Relaxed surfaces of Mn3O4 (I41/amd)

Miller indices refer to the conventional cell with roughly a = 5.8 Å, c = 9.4 Å. A slab's termination, or an adsorbate's site, needn't be the most stable one. Unless it was free, the lattice is the bulk crystal's, which may come from another functional.

A (001) slab (24 Mn and 32 O atoms), relaxed in r2SCAN with the first 26 atoms held:
56
Lattice="8.0822 0 0 0 8.1666 0 0 0 23.7102" pbc="T T F"
O 4.145 0.095 10.609
O 5.956 1.911 10.613
O 0.104 4.179 10.609
O 1.915 5.994 10.613
Mn 4.048 2.017 10.686
O 2.125 2.137 10.744
O 3.935 3.952 10.739
Mn 2.027 4.059 10.667
Mn 0.007 6.1 10.686
O 6.166 6.22 10.744
O 7.976 8.035 10.739
Mn 6.069 8.142 10.667
Mn 7.062 3.062 11.855
Mn 3.021 7.146 11.855
Mn 0.007 0.025 13.024
Mn 2.027 2.066 13.044
O 3.935 2.173 12.971
O 2.125 3.988 12.966
Mn 4.048 4.108 13.024
Mn 6.069 6.149 13.044
O 7.976 6.256 12.971
O 6.166 8.071 12.966
O 1.915 0.131 13.097
O 0.104 1.946 13.102
O 5.956 4.214 13.097
O 4.145 6.03 13.102
Mn 6.343 6.417 7.847
O 6.238 4.137 8.22
O 4.114 6.312 8.222
O 5.987 0.159 8.285
O 7.961 2.236 8.308
O 0.151 6.028 8.28
O 2.204 8.027 8.323
Mn 4.065 0.093 8.381
Mn 6.087 2.147 8.377
Mn 0.1 4.099 8.363
Mn 2.124 6.153 8.381
O 4.237 1.951 8.468
O 1.949 4.289 8.464
Mn 1.012 1.031 9.416
Mn 4.974 5.021 9.528
Mn 0.933 5.188 14.182
Mn 5.053 1.011 14.294
O 0.196 0.091 15.242
O 5.99 5.92 15.246
Mn 0.024 1.949 15.329
Mn 6.165 4.055 15.33
Mn 4.141 6.109 15.347
Mn 2.046 8.061 15.333
O 1.946 1.883 15.425
O 6.245 2.181 15.387
O 4.192 4.18 15.43
O 3.92 7.972 15.403
O 0.073 3.896 15.488
O 2.197 6.072 15.49
Mn 2.302 3.791 15.864

A (001) slab with OH added as an adsorbate (1 H, 24 Mn and 33 O atoms, net moment 1 μB), relaxed in r2SCAN with the first 29 atoms held:
58
Lattice="8.0822 0 0 0 8.1666 0 0 0 23.7102" pbc="T T F"
Mn 6.343 6.417 6.597
O 5.987 0.159 7.035
O 6.238 4.137 6.97
O 0.151 6.028 7.03
O 4.114 6.312 6.972
Mn 4.065 0.093 7.131
Mn 6.087 2.147 7.127
O 7.961 2.236 7.058
Mn 0.1 4.099 7.113
Mn 2.124 6.153 7.131
O 2.204 8.027 7.073
O 4.237 1.951 7.218
O 1.949 4.289 7.214
Mn 1.012 1.031 8.166
Mn 4.974 5.021 8.278
O 4.145 0.095 9.359
O 5.956 1.911 9.363
Mn 4.048 2.017 9.436
Mn 2.027 4.059 9.417
O 0.104 4.179 9.359
O 1.915 5.994 9.363
Mn 0.007 6.1 9.436
Mn 6.069 8.142 9.417
O 2.125 2.137 9.494
O 3.935 3.952 9.489
O 6.166 6.22 9.494
O 7.976 8.035 9.489
Mn 7.062 3.062 10.605
Mn 3.021 7.146 10.605
O 7.948 6.265 11.631
O 3.933 2.164 11.734
O 6.149 8.082 11.699
Mn 8.07 0.038 11.773
O 1.915 0.12 11.815
O 0.117 1.962 11.842
Mn 2.03 2.042 11.841
Mn 4.054 4.083 11.847
O 5.954 4.198 11.812
O 4.128 6.002 11.844
Mn 6.048 6.155 11.833
O 2.157 3.931 12.347
Mn 5.049 0.997 13.038
Mn 0.691 5.387 13.167
O 0.194 0.039 13.955
O 6.022 5.901 13.986
O 1.927 1.828 14.114
Mn 0.006 1.915 14.101
Mn 6.166 4.015 14.103
O 4.231 4.179 14.107
Mn 4.15 6.109 14.117
Mn 2.061 8.042 14.084
O 6.226 2.141 14.154
O 0.004 3.855 14.243
O 2.213 6.123 14.229
O 3.937 7.971 14.162
Mn 2.361 3.714 14.415
O 2.391 3.692 16.197
H 2.988 3.031 16.566

A (001) slab (24 Mn and 32 O atoms), relaxed in r2SCAN with the first 29 atoms held:
56
Lattice="8.0822 0 0 0 8.1666 0 0 0 23.7102" pbc="T T F"
Mn 6.343 6.417 6.597
O 5.987 0.159 7.035
O 6.238 4.137 6.97
O 0.151 6.028 7.03
O 4.114 6.312 6.972
Mn 4.065 0.093 7.131
Mn 6.087 2.147 7.127
O 7.961 2.236 7.058
Mn 0.1 4.099 7.113
Mn 2.124 6.153 7.131
O 2.204 8.027 7.073
O 4.237 1.951 7.218
O 1.949 4.289 7.214
Mn 1.012 1.031 8.166
Mn 4.974 5.021 8.278
O 4.145 0.095 9.359
O 5.956 1.911 9.363
Mn 4.048 2.017 9.436
Mn 2.027 4.059 9.417
O 0.104 4.179 9.359
O 1.915 5.994 9.363
Mn 0.007 6.1 9.436
Mn 6.069 8.142 9.417
O 2.125 2.137 9.494
O 3.935 3.952 9.489
O 6.166 6.22 9.494
O 7.976 8.035 9.489
Mn 7.062 3.062 10.605
Mn 3.021 7.146 10.605
O 7.938 6.278 11.616
O 3.943 2.16 11.742
O 6.145 8.089 11.711
Mn 8.065 0.043 11.778
O 1.914 0.118 11.829
O 0.124 1.965 11.845
Mn 2.037 2.042 11.788
Mn 4.061 4.081 11.793
O 5.963 4.203 11.833
O 4.129 6 11.849
Mn 6.046 6.165 11.842
O 2.138 3.965 12.022
Mn 0.784 5.304 13.005
Mn 5.047 1.004 13.066
O 0.188 0.05 13.96
O 6.015 5.912 13.99
Mn 0.029 1.919 14.089
O 6.251 2.16 14.149
Mn 6.177 4.031 14.098
Mn 4.15 6.09 14.106
Mn 2.05 8.035 14.084
O 1.941 1.824 14.194
O 0.071 3.873 14.248
O 4.237 4.168 14.196
O 2.201 6.061 14.237
O 3.924 7.95 14.159
Mn 2.312 3.764 14.424

A (001) slab (24 Mn and 32 O atoms), relaxed in HSE06+D4 with the first 29 atoms held:
56
Lattice="8.0822 0 0 0 8.1666 0 0 0 23.7102" pbc="T T F"
Mn 6.343 6.417 6.597
O 5.987 0.159 7.035
O 6.238 4.137 6.97
O 0.151 6.028 7.03
O 4.114 6.312 6.972
Mn 4.065 0.093 7.131
Mn 6.087 2.147 7.127
O 7.961 2.236 7.058
Mn 0.1 4.099 7.113
Mn 2.124 6.153 7.131
O 2.204 8.027 7.073
O 4.237 1.951 7.218
O 1.949 4.289 7.214
Mn 1.012 1.031 8.166
Mn 4.974 5.021 8.278
O 4.145 0.095 9.359
O 5.956 1.911 9.363
Mn 4.048 2.017 9.436
Mn 2.027 4.059 9.417
O 0.104 4.179 9.359
O 1.915 5.994 9.363
Mn 0.007 6.1 9.436
Mn 6.069 8.142 9.417
O 2.125 2.137 9.494
O 3.935 3.952 9.489
O 6.166 6.22 9.494
O 7.976 8.035 9.489
Mn 7.062 3.062 10.605
Mn 3.021 7.146 10.605
O 7.932 6.282 11.613
O 3.938 2.165 11.728
O 6.154 8.072 11.692
Mn 8.064 0.033 11.775
O 1.905 0.121 11.832
O 0.137 1.943 11.837
Mn 2.038 2.031 11.771
Mn 4.065 4.075 11.784
O 5.958 4.211 11.835
O 4.142 5.981 11.841
Mn 6.047 6.158 11.826
O 2.151 3.946 11.963
Mn 0.816 5.28 12.963
Mn 5.054 1.002 13.06
O 0.185 0.061 13.96
O 6.008 5.914 13.983
Mn 0.022 1.927 14.074
O 6.255 2.182 14.143
Mn 6.177 4.046 14.08
Mn 4.143 6.098 14.084
Mn 2.041 8.04 14.074
O 1.925 1.817 14.195
O 0.061 3.868 14.227
O 4.242 4.186 14.184
O 2.21 6.075 14.218
O 3.906 7.948 14.152
Mn 2.329 3.746 14.464

A (001) slab with OH added as an adsorbate (1 H, 24 Mn and 33 O atoms, net moment 1 μB), relaxed in HSE06+D4 with the first 29 atoms held:
58
Lattice="8.0822 0 0 0 8.1666 0 0 0 23.7102" pbc="T T F"
Mn 6.343 6.417 6.597
O 5.987 0.159 7.035
O 6.238 4.137 6.97
O 0.151 6.028 7.03
O 4.114 6.312 6.972
Mn 4.065 0.093 7.131
Mn 6.087 2.147 7.127
O 7.961 2.236 7.058
Mn 0.1 4.099 7.113
Mn 2.124 6.153 7.131
O 2.204 8.027 7.073
O 4.237 1.951 7.218
O 1.949 4.289 7.214
Mn 1.012 1.031 8.166
Mn 4.974 5.021 8.278
O 4.145 0.095 9.359
O 5.956 1.911 9.363
Mn 4.048 2.017 9.436
Mn 2.027 4.059 9.417
O 0.104 4.179 9.359
O 1.915 5.994 9.363
Mn 0.007 6.1 9.436
Mn 6.069 8.142 9.417
O 2.125 2.137 9.494
O 3.935 3.952 9.489
O 6.166 6.22 9.494
O 7.976 8.035 9.489
Mn 7.062 3.062 10.605
Mn 3.021 7.146 10.605
O 7.946 6.261 11.628
O 3.926 2.165 11.72
O 6.155 8.059 11.684
Mn 8.063 0.018 11.781
O 1.899 0.114 11.82
O 0.125 1.933 11.84
Mn 2.022 2.016 11.822
Mn 4.066 4.079 11.837
O 5.952 4.206 11.82
O 4.142 5.982 11.841
Mn 6.052 6.147 11.827
O 2.181 3.897 12.345
Mn 5.056 0.989 13.036
Mn 0.718 5.361 13.151
O 0.177 0.046 13.964
O 6.013 5.909 13.988
Mn 8.061 1.919 14.108
Mn 6.163 4.032 14.113
O 4.235 4.211 14.134
Mn 4.141 6.129 14.115
Mn 2.042 8.043 14.101
O 1.89 1.813 14.153
O 6.213 2.164 14.161
O 8.064 3.843 14.239
O 2.221 6.143 14.223
O 3.912 7.979 14.17
Mn 2.424 3.644 14.429
O 2.455 3.634 16.202
H 2.988 2.933 16.586
